Relaxed structures from a DFT study of NH2 adsorbed on amorphous HfO2 with 6.7 OH per nm²

They can include metastable forms and reference structures, such as a clean host or a free molecule. Learned potentials proposed many of the starting structures, and made any amorphous part.

A slab (H16Hf28NO63, net moment 1 μB), relaxed in r2SCAN+rVV10 with the first 49 atoms held:
108
Lattice="11.0452 0 0 -0.3012 10.8186 0 0 0 30" pbc="T T F"
H 3.936 6.808 5
O 4.146 7.473 5.655
H 0.503 1.544 6.021
H 2.618 3.776 6.006
O 1.034 0.885 6.479
O 1.971 3.436 6.627
H 6.892 8.544 6.691
O 1.544 9.102 6.869
O 9.528 8.735 7.066
Hf 3.057 7.979 7.209
H 4.377 10.627 7.22
O 2.018 6.307 7.3
O 4.565 9.685 7.311
O 6.901 8.257 7.61
Hf -0.088 9.996 7.559
O 10.165 4.413 7.75
Hf 2.333 1.742 7.914
O 4.261 1.958 7.916
Hf 1.026 4.792 7.981
H 6.879 6.044 7.958
O 9.872 0.572 8.287
O 6.962 5.309 8.578
O 7.571 2.533 8.751
Hf 8.725 8.243 8.782
O 1.72 0.124 8.932
Hf 5.617 9.168 9.042
O 1.548 3.061 9.13
Hf 8.717 4.309 9.109
O 3.958 7.954 9.117
Hf 5.618 2.347 9.356
O 9.403 6.454 9.389
O 10.53 9.066 9.431
O 5.564 0.263 9.567
Hf 8.797 1.012 9.78
O 7.66 9.826 9.836
O 0.983 5.385 9.872
O 5.046 4.194 9.951
O 6.887 7.56 9.973
O 9.74 2.813 10.215
Hf 6.206 5.764 10.69
O 1.466 8.172 10.661
Hf 0.733 10.249 10.7
Hf -0.152 6.857 10.828
Hf 0.517 3.438 10.92
O 7.726 4.499 10.956
O 4.279 2.079 11.061
O 6.846 1.814 11.203
Hf 3.387 7.977 11.179
O 5.192 9.052 11.168
O 9.982 0.155 11.236
O 0.989 1.484 11.341
O 4.177 6.113 11.331
O 2.795 10.166 11.546
Hf 5.177 0.298 11.638
O 10.294 5.037 11.595
Hf 4.03 3.996 11.778
O 9.403 8.092 11.797
Hf 7.374 8.72 11.767
O 2.084 3.884 12.161
O 6.743 6.89 12.477
O 6.677 10.467 12.544
Hf 7.495 3.129 12.586
O 5.787 4.256 12.601
O 0.449 9.897 12.723
O 0.394 6.867 12.918
Hf 10.783 1.056 12.973
O 8.85 1.7 13.184
O -0.08 3.149 13.235
O 3.021 8.109 13.245
O 4.398 0.178 13.513
Hf 10.235 5.151 13.58
Hf 10.154 8.587 13.749
Hf 2.239 10.078 13.746
O 8.303 4.66 13.838
H 5.825 4.84 13.922
O 7.953 8.761 13.861
O 3.21 5.213 14.007
O 1.566 1.227 14.066
O 6.549 1.909 14.113
Hf 1.861 3.313 14.15
Hf 7.95 0.155 14.231
O 3.906 2.87 14.251
Hf 7.422 6.691 14.381
Hf 1.931 6.804 14.375
O 9.658 10.515 14.381
O 9.461 6.825 14.623
O 0.753 5.039 14.822
O 5.907 5.271 14.851
O 0.992 8.613 14.861
Hf 4.902 1.31 15.072
H 8.591 2.706 15.625
O 6.104 10.608 15.637
O 3.08 10.682 15.703
Hf 4.189 4.667 15.772
N 8.293 1.768 15.902
O 6.599 7.633 15.942
H 5.981 9.665 15.852
O 2.363 3.566 16.24
O 2.966 6.443 16.167
H 2.453 10.733 16.429
H 6.022 7.121 16.528
O 5.029 2.766 16.632
H 1.693 4.15 16.614
H 7.734 1.856 16.75
H 3.167 6.89 16.993
O 4.892 5.488 17.492
H 4.849 2.708 17.573
H 5.649 5.107 17.943

A slab (H16Hf28NO63, net moment 1 μB), relaxed in r2SCAN+rVV10 with the first 49 atoms held:
108
Lattice="11.0452 0 0 -0.3012 10.8186 0 0 0 30" pbc="T T F"
H 3.936 6.808 5
O 4.146 7.473 5.655
H 0.503 1.544 6.021
H 2.618 3.776 6.006
O 1.034 0.885 6.479
O 1.971 3.436 6.627
H 6.892 8.544 6.691
O 1.544 9.102 6.869
O 9.528 8.735 7.066
Hf 3.057 7.979 7.209
H 4.377 10.627 7.22
O 2.018 6.307 7.3
O 4.565 9.685 7.311
O 6.901 8.257 7.61
Hf -0.088 9.996 7.559
O 10.165 4.413 7.75
Hf 2.333 1.742 7.914
O 4.261 1.958 7.916
Hf 1.026 4.792 7.981
H 6.879 6.044 7.958
O 9.872 0.572 8.287
O 6.962 5.309 8.578
O 7.571 2.533 8.751
Hf 8.725 8.243 8.782
O 1.72 0.124 8.932
Hf 5.617 9.168 9.042
O 1.548 3.061 9.13
Hf 8.717 4.309 9.109
O 3.958 7.954 9.117
Hf 5.618 2.347 9.356
O 9.403 6.454 9.389
O 10.53 9.066 9.431
O 5.564 0.263 9.567
Hf 8.797 1.012 9.78
O 7.66 9.826 9.836
O 0.983 5.385 9.872
O 5.046 4.194 9.951
O 6.887 7.56 9.973
O 9.74 2.813 10.215
Hf 6.206 5.764 10.69
O 1.466 8.172 10.661
Hf 0.733 10.249 10.7
Hf -0.152 6.857 10.828
Hf 0.517 3.438 10.92
O 7.726 4.499 10.956
O 4.279 2.079 11.061
O 6.846 1.814 11.203
Hf 3.387 7.977 11.179
O 5.192 9.052 11.168
O 9.965 0.163 11.252
O 0.987 1.479 11.341
O 4.173 6.112 11.328
O 2.792 10.164 11.544
Hf 5.183 0.302 11.644
O 10.293 5.035 11.592
Hf 4.024 4.001 11.766
O 9.402 8.091 11.795
Hf 7.376 8.716 11.762
O 2.084 3.879 12.161
O 6.737 6.889 12.475
O 6.691 10.466 12.53
Hf 7.465 3.124 12.603
O 5.772 4.259 12.603
O 0.449 9.895 12.722
O 0.39 6.862 12.917
Hf 10.791 1.053 12.978
O 8.854 1.713 13.225
O -0.079 3.147 13.23
O 3.015 8.103 13.246
O 4.397 0.16 13.514
Hf 10.221 5.144 13.577
Hf 10.153 8.581 13.747
Hf 2.241 10.07 13.747
O 8.285 4.663 13.835
H 5.8 4.858 13.928
O 7.944 8.759 13.861
O 3.199 5.203 14.016
O 1.557 1.225 14.078
O 6.525 1.875 14.067
Hf 7.935 0.138 14.235
Hf 1.858 3.319 14.155
O 3.893 2.864 14.285
Hf 7.413 6.694 14.381
Hf 1.923 6.797 14.376
O 9.656 10.501 14.376
O 9.453 6.822 14.619
O 0.738 5.038 14.822
O 5.886 5.29 14.853
O 0.986 8.607 14.861
Hf 4.913 1.308 15.069
O 6.127 10.625 15.664
O 3.089 10.663 15.697
N 8.704 1.724 15.783
H 8.299 2.662 15.791
Hf 4.179 4.661 15.792
H 6.012 9.687 15.908
O 6.606 7.638 15.952
H 9.659 1.771 16.141
O 2.338 3.579 16.248
O 2.948 6.44 16.175
H 2.48 10.704 16.438
H 6.02 7.126 16.53
O 5.04 2.787 16.604
H 1.676 4.179 16.611
H 3.155 6.898 16.993
H 5.226 2.754 17.544
O 4.896 5.504 17.495
H 5.655 5.164 17.972

A slab (H16Hf28NO63, net moment 1 μB), relaxed in r2SCAN+rVV10 with the first 49 atoms held:
108
Lattice="11.0452 0 0 -0.3012 10.8186 0 0 0 30" pbc="T T F"
H 3.936 6.808 5
O 4.146 7.473 5.655
H 0.503 1.544 6.021
H 2.618 3.776 6.006
O 1.034 0.885 6.479
O 1.971 3.436 6.627
H 6.892 8.544 6.691
O 1.544 9.102 6.869
O 9.528 8.735 7.066
Hf 3.057 7.979 7.209
H 4.377 10.627 7.22
O 2.018 6.307 7.3
O 4.565 9.685 7.311
O 6.901 8.257 7.61
Hf -0.088 9.996 7.559
O 10.165 4.413 7.75
Hf 2.333 1.742 7.914
O 4.261 1.958 7.916
Hf 1.026 4.792 7.981
H 6.879 6.044 7.958
O 9.872 0.572 8.287
O 6.962 5.309 8.578
O 7.571 2.533 8.751
Hf 8.725 8.243 8.782
O 1.72 0.124 8.932
Hf 5.617 9.168 9.042
O 1.548 3.061 9.13
Hf 8.717 4.309 9.109
O 3.958 7.954 9.117
Hf 5.618 2.347 9.356
O 9.403 6.454 9.389
O 10.53 9.066 9.431
O 5.564 0.263 9.567
Hf 8.797 1.012 9.78
O 7.66 9.826 9.836
O 0.983 5.385 9.872
O 5.046 4.194 9.951
O 6.887 7.56 9.973
O 9.74 2.813 10.215
Hf 6.206 5.764 10.69
O 1.466 8.172 10.661
Hf 0.733 10.249 10.7
Hf -0.152 6.857 10.828
Hf 0.517 3.438 10.92
O 7.726 4.499 10.956
O 4.279 2.079 11.061
O 6.846 1.814 11.203
Hf 3.387 7.977 11.179
O 5.192 9.052 11.168
O 9.964 0.167 11.26
O 0.985 1.481 11.337
O 4.174 6.116 11.329
Hf 5.156 0.296 11.633
O 10.292 5.04 11.589
O 2.801 10.18 11.552
Hf 4.02 4 11.752
O 9.411 8.104 11.786
Hf 7.379 8.676 11.762
O 2.086 3.873 12.156
O 6.775 6.862 12.49
O 6.684 10.454 12.494
Hf 7.475 3.129 12.602
O 5.766 4.249 12.589
O 0.456 9.918 12.728
O 0.399 6.874 12.907
Hf 10.788 1.072 12.985
O 8.856 1.728 13.248
O -0.074 3.162 13.222
O 3.013 8.117 13.246
O 4.429 0.174 13.533
Hf 10.216 5.167 13.571
Hf 10.151 8.617 13.738
O 8.288 4.668 13.818
H 5.722 4.955 13.844
O 7.949 8.781 13.849
Hf 2.249 10.098 13.76
O 3.154 5.206 14.013
Hf 7.91 0.137 14.139
O 1.572 1.237 14.069
O 6.567 1.891 14.102
Hf 1.851 3.339 14.157
O 3.902 2.881 14.3
Hf 1.909 6.821 14.371
O 9.631 10.538 14.396
Hf 7.403 6.728 14.483
O 9.476 6.868 14.59
O 0.714 5.051 14.836
O 5.787 5.38 14.773
O 0.989 8.639 14.86
Hf 4.932 1.341 15.084
O 3.111 10.701 15.714
O 6.235 10.708 15.698
Hf 4.164 4.694 15.781
O 6.464 7.841 15.879
H 6.135 9.757 15.934
N 8.023 5.321 16.243
O 2.925 6.458 16.176
O 2.341 3.59 16.251
H 7.555 4.42 16.34
H 2.494 10.762 16.448
H 5.926 7.331 16.503
O 5.081 2.844 16.606
H 1.671 4.177 16.621
H 8.937 5.285 16.694
H 3.156 6.931 16.978
O 4.9 5.552 17.474
H 5.193 2.806 17.557
H 5.65 5.23 17.976

A slab (H16Hf28NO63, net moment 1 μB), relaxed in r2SCAN+rVV10 with the first 49 atoms held:
108
Lattice="11.0452 0 0 -0.3012 10.8186 0 0 0 30" pbc="T T F"
H 3.936 6.808 5
O 4.146 7.473 5.655
H 0.503 1.544 6.021
H 2.618 3.776 6.006
O 1.034 0.885 6.479
O 1.971 3.436 6.627
H 6.892 8.544 6.691
O 1.544 9.102 6.869
O 9.528 8.735 7.066
Hf 3.057 7.979 7.209
H 4.377 10.627 7.22
O 2.018 6.307 7.3
O 4.565 9.685 7.311
O 6.901 8.257 7.61
Hf -0.088 9.996 7.559
O 10.165 4.413 7.75
Hf 2.333 1.742 7.914
O 4.261 1.958 7.916
Hf 1.026 4.792 7.981
H 6.879 6.044 7.958
O 9.872 0.572 8.287
O 6.962 5.309 8.578
O 7.571 2.533 8.751
Hf 8.725 8.243 8.782
O 1.72 0.124 8.932
Hf 5.617 9.168 9.042
O 1.548 3.061 9.13
Hf 8.717 4.309 9.109
O 3.958 7.954 9.117
Hf 5.618 2.347 9.356
O 9.403 6.454 9.389
O 10.53 9.066 9.431
O 5.564 0.263 9.567
Hf 8.797 1.012 9.78
O 7.66 9.826 9.836
O 0.983 5.385 9.872
O 5.046 4.194 9.951
O 6.887 7.56 9.973
O 9.74 2.813 10.215
Hf 6.206 5.764 10.69
O 1.466 8.172 10.661
Hf 0.733 10.249 10.7
Hf -0.152 6.857 10.828
Hf 0.517 3.438 10.92
O 7.726 4.499 10.956
O 4.279 2.079 11.061
O 6.846 1.814 11.203
Hf 3.387 7.977 11.179
O 5.192 9.052 11.168
O 10.075 0.273 11.246
O 4.142 6.106 11.312
O 0.835 1.412 11.372
O 2.708 10.181 11.55
O 10.316 5.007 11.581
Hf 5.263 0.375 11.739
Hf 4.011 4.019 11.761
O 9.396 8.116 11.78
Hf 7.347 8.647 11.787
O 2.095 3.606 12.138
O 6.695 6.835 12.484
O 6.793 10.434 12.482
Hf 7.442 3.072 12.636
O 5.759 4.236 12.579
O 0.387 9.896 12.746
O 0.374 6.837 12.892
Hf 10.735 1.028 13.173
O 3.016 8.082 13.233
O 10.947 3.119 13.255
O 8.807 1.683 13.385
O 4.34 0.119 13.514
Hf 10.22 5.103 13.578
O 6.287 1.736 13.709
O 8.276 4.629 13.827
Hf 10.146 8.528 13.775
Hf 2.234 10.057 13.757
H 5.75 4.799 13.907
O 3.176 5.082 13.919
O 7.924 8.662 13.877
O 1.504 1.191 14.126
Hf 1.878 3.276 14.213
Hf 7.863 0.041 14.303
Hf 1.943 6.754 14.349
Hf 7.413 6.595 14.396
O 3.854 2.766 14.474
O 9.598 10.441 14.464
O 9.46 6.761 14.619
O 0.749 5.035 14.799
O 5.854 5.196 14.84
O 0.966 8.53 14.852
Hf 5.055 1.195 15.178
H 5.674 9.203 15.38
O 5.89 10.145 15.362
O 3.064 10.658 15.699
Hf 4.176 4.546 15.81
N 7.306 1.347 16.025
O 6.653 7.418 16.022
H 7.707 2.281 16.054
O 3.033 6.423 16.08
O 2.265 3.622 16.292
H 2.452 10.778 16.43
H 1.61 4.24 16.635
H 6.092 6.892 16.614
O 4.921 2.715 16.7
H 7.456 0.915 16.933
H 3.251 6.873 16.9
H 5.616 2.743 17.36
O 4.897 5.418 17.492
H 5.407 5.013 18.194

A slab (H16Hf28NO63, net moment 1 μB), relaxed in r2SCAN+rVV10 with the first 49 atoms held:
108
Lattice="11.0452 0 0 -0.3012 10.8186 0 0 0 30" pbc="T T F"
H 3.936 6.808 5
O 4.146 7.473 5.655
H 0.503 1.544 6.021
H 2.618 3.776 6.006
O 1.034 0.885 6.479
O 1.971 3.436 6.627
H 6.892 8.544 6.691
O 1.544 9.102 6.869
O 9.528 8.735 7.066
Hf 3.057 7.979 7.209
H 4.377 10.627 7.22
O 2.018 6.307 7.3
O 4.565 9.685 7.311
O 6.901 8.257 7.61
Hf -0.088 9.996 7.559
O 10.165 4.413 7.75
Hf 2.333 1.742 7.914
O 4.261 1.958 7.916
Hf 1.026 4.792 7.981
H 6.879 6.044 7.958
O 9.872 0.572 8.287
O 6.962 5.309 8.578
O 7.571 2.533 8.751
Hf 8.725 8.243 8.782
O 1.72 0.124 8.932
Hf 5.617 9.168 9.042
O 1.548 3.061 9.13
Hf 8.717 4.309 9.109
O 3.958 7.954 9.117
Hf 5.618 2.347 9.356
O 9.403 6.454 9.389
O 10.53 9.066 9.431
O 5.564 0.263 9.567
Hf 8.797 1.012 9.78
O 7.66 9.826 9.836
O 0.983 5.385 9.872
O 5.046 4.194 9.951
O 6.887 7.56 9.973
O 9.74 2.813 10.215
Hf 6.206 5.764 10.69
O 1.466 8.172 10.661
Hf 0.733 10.249 10.7
Hf -0.152 6.857 10.828
Hf 0.517 3.438 10.92
O 7.726 4.499 10.956
O 4.279 2.079 11.061
O 6.846 1.814 11.203
Hf 3.387 7.977 11.179
O 5.192 9.052 11.168
O 10.085 0.271 11.246
O 4.134 6.109 11.306
O 0.847 1.415 11.358
O 10.315 5.01 11.587
O 2.735 10.192 11.553
Hf 5.236 0.344 11.68
Hf 4.011 4.026 11.757
O 9.408 8.134 11.781
Hf 7.353 8.608 11.804
O 2.101 3.599 12.126
O 6.722 6.83 12.474
O 6.741 10.414 12.494
Hf 7.455 3.117 12.647
O 5.755 4.249 12.573
O 0.413 9.908 12.739
O 0.406 6.841 12.879
Hf 10.774 1.044 13.171
O 3.042 8.076 13.236
O -0.073 3.131 13.261
O 8.849 1.716 13.358
O 4.433 0.032 13.526
Hf 10.202 5.128 13.586
O 8.271 4.66 13.825
Hf 10.146 8.563 13.77
Hf 2.241 10.038 13.752
O 6.412 1.821 13.862
H 5.716 4.908 13.864
O 3.159 5.094 13.902
O 7.958 8.722 13.902
O 1.558 1.197 14.107
Hf 7.869 0.098 14.219
Hf 1.875 3.306 14.203
H 4.958 8.185 14.25
Hf 1.927 6.741 14.349
O 3.87 2.793 14.442
O 9.629 10.49 14.465
Hf 7.41 6.653 14.567
O 9.5 6.81 14.568
O 0.743 5.04 14.816
O 5.802 5.272 14.811
O 1.004 8.559 14.837
N 5.571 8.012 15.047
Hf 5.001 1.169 15.135
H 5.813 8.924 15.448
O 6.584 0.029 15.706
H 4.985 7.538 15.728
O 3.091 10.592 15.69
Hf 4.215 4.508 15.796
O 3.068 6.413 16.07
O 2.306 3.586 16.286
H 2.503 10.63 16.449
O 7.496 6.579 16.518
O 5.143 2.702 16.607
H 1.655 4.169 16.691
H 3.128 6.743 16.971
H 6.745 6.316 17.065
H 5.803 2.751 17.3
O 4.834 5.292 17.554
H 5.186 4.822 18.31
